Relaxed crystal structures

Tm3Fe4Ge4 (Immm), relaxed in r2SCAN:
{"group": "Immm", "cell": {"a": 4.138, "b": 6.774, "c": 13.405}, "sites": [["Tm", "2a", 0, 0, 0], ["Tm", "4j", 0.5, 0, 0.3725], ["Fe", "8l", 0, 0.3218, 0.3273], ["Ge", "4h", 0, 0.1952, 0.5], ["Ge", "4i", 0, 0, 0.2227]]}

FeAl2Ge (P42/mnm), relaxed in r2SCAN:
{"group": "P4_2/mnm", "cell": {"a": 6.065, "c": 6.748}, "sites": [["Fe", "4f", 0.3405, 0.3405, 0], ["Ge", "4c", 0, 0.5, 0], ["Al", "8j", 0.1591, 0.1591, 0.2672]]}

Nb4Fe4Ge3Si4 (I4/mmm), relaxed in r2SCAN:
{"group": "I4/mmm", "cell": {"a": 12.928, "c": 4.954}, "sites": [["Nb", "8h", 0.1361, 0.1361, 0], ["Nb", "8j", 0.3091, 0.5, 0], ["Fe", "16k", 0.1512, 0.6512, 0.25], ["Si", "8i", 0.287, 0, 0], ["Ge", "8j", 0.0963, 0.5, 0], ["Si", "8h", 0.2941, 0.2941, 0], ["Ge", "4e", 0, 0, 0.2485]]}

Fe2ZnGa3Ge2 (P21/c), relaxed in r2SCAN:
{"group": "P2_1/n", "cell": {"a": 6.329, "b": 6.216, "c": 6.265, "beta": 87.95}, "sites": [["Fe", "4e", 0.3492, 0.3384, 0.0086], ["Ge", "4e", 0.1546, 0.1485, 0.2672], ["Ga", "4e", 0.1611, 0.152, 0.7418], ["Zn", "2c", 0, 0.5, 0], ["Ga", "2b", 0.5, 0, 0]]}

Hf4Fe4Ge3Si4 (I4/mmm), relaxed in r2SCAN:
{"group": "I4/mmm", "cell": {"a": 13.166, "c": 5.03}, "sites": [["Hf", "8h", 0.1382, 0.1382, 0], ["Hf", "8j", 0.3044, 0.5, 0], ["Fe", "16k", 0.1505, 0.6505, 0.25], ["Si", "8i", 0.2917, 0, 0], ["Ge", "8j", 0.0937, 0.5, 0], ["Si", "8h", 0.2925, 0.2925, 0], ["Ge", "4e", 0, 0, 0.2496]]}

FeZnGaGe (P21/c), relaxed in r2SCAN:
{"group": "P2_1/n", "cell": {"a": 6.324, "b": 6.345, "c": 6.1, "beta": 87.75}, "sites": [["Fe", "4e", 0.3482, 0.348, 0.0094], ["Ge", "4e", 0.1574, 0.159, 0.2733], ["Ga", "4e", 0.1603, 0.1586, 0.7417], ["Zn", "2c", 0, 0.5, 0], ["Zn", "2b", 0.5, 0, 0]]}

FeZnGaGe (P21/c), relaxed in r2SCAN:
{"group": "P2_1/n", "cell": {"a": 6.17, "b": 6.197, "c": 6.498, "beta": 85.61}, "sites": [["Fe", "4e", 0.3425, 0.3425, 0.0183], ["Ge", "4e", 0.1485, 0.1509, 0.2728], ["Zn", "4e", 0.1585, 0.1573, 0.7469], ["Ga", "2c", 0, 0.5, 0], ["Ga", "2b", 0.5, 0, 0]]}

Hf2Nb2Fe4Ge3Si4 (I4/mmm), relaxed in r2SCAN:
{"group": "I4/mmm", "cell": {"a": 13.052, "c": 4.997}, "sites": [["Nb", "8h", 0.1355, 0.1355, 0], ["Hf", "8j", 0.305, 0.5, 0], ["Fe", "16k", 0.1503, 0.6503, 0.25], ["Si", "8i", 0.2889, 0, 0], ["Ge", "8j", 0.0937, 0.5, 0], ["Si", "8h", 0.291, 0.291, 0], ["Ge", "4e", 0, 0, 0.2453]]}

FeAl2Ge (P21/c), relaxed in r2SCAN:
{"group": "P2_1/n", "cell": {"a": 6.272, "b": 6.253, "c": 6.129, "beta": 88.52}, "sites": [["Fe", "4e", 0.3473, 0.3468, 0.0083], ["Ge", "4e", 0.1365, 0.1425, 0.2434], ["Al", "4e", 0.1532, 0.149, 0.7522], ["Al", "2c", 0, 0.5, 0], ["Al", "2b", 0.5, 0, 0]]}

Sc2Fe3Ge2Si3 (P4/mnc), relaxed in r2SCAN:
{"group": "P4/mnc", "cell": {"a": 10.208, "c": 5.365}, "sites": [["Sc", "8h", 0.066, 0.2374, 0], ["Fe", "8h", 0.3775, 0.362, 0], ["Fe", "4d", 0, 0.5, 0.25], ["Ge", "8g", 0.1807, 0.6807, 0.25], ["Si", "4e", 0, 0, 0.2461], ["Si", "8h", 0.1805, 0.4714, 0]]}

Hf2Nb2Fe4Ge3Si4 (Cmm2), relaxed in r2SCAN:
{"group": "Cmm2", "cell": {"a": 7.247, "b": 7.197, "c": 9.12}, "sites": [["Hf", "4d", 0.2567, 0, 0.25], ["Nb", "4e", 0, 0.2568, 0.78], ["Fe", "2a", 0, 0, 0.5216], ["Fe", "2b", 0, 0.5, 0.5228], ["Fe", "4c", 0.25, 0.25, 0.5208], ["Si", "4e", 0, 0.246, 0.3438], ["Si", "4d", 0.2444, 0, 0.7041], ["Ge", "2b", 0, 0.5, 0.01], ["Ge", "4c", 0.25, 0.25, 0.0065]]}
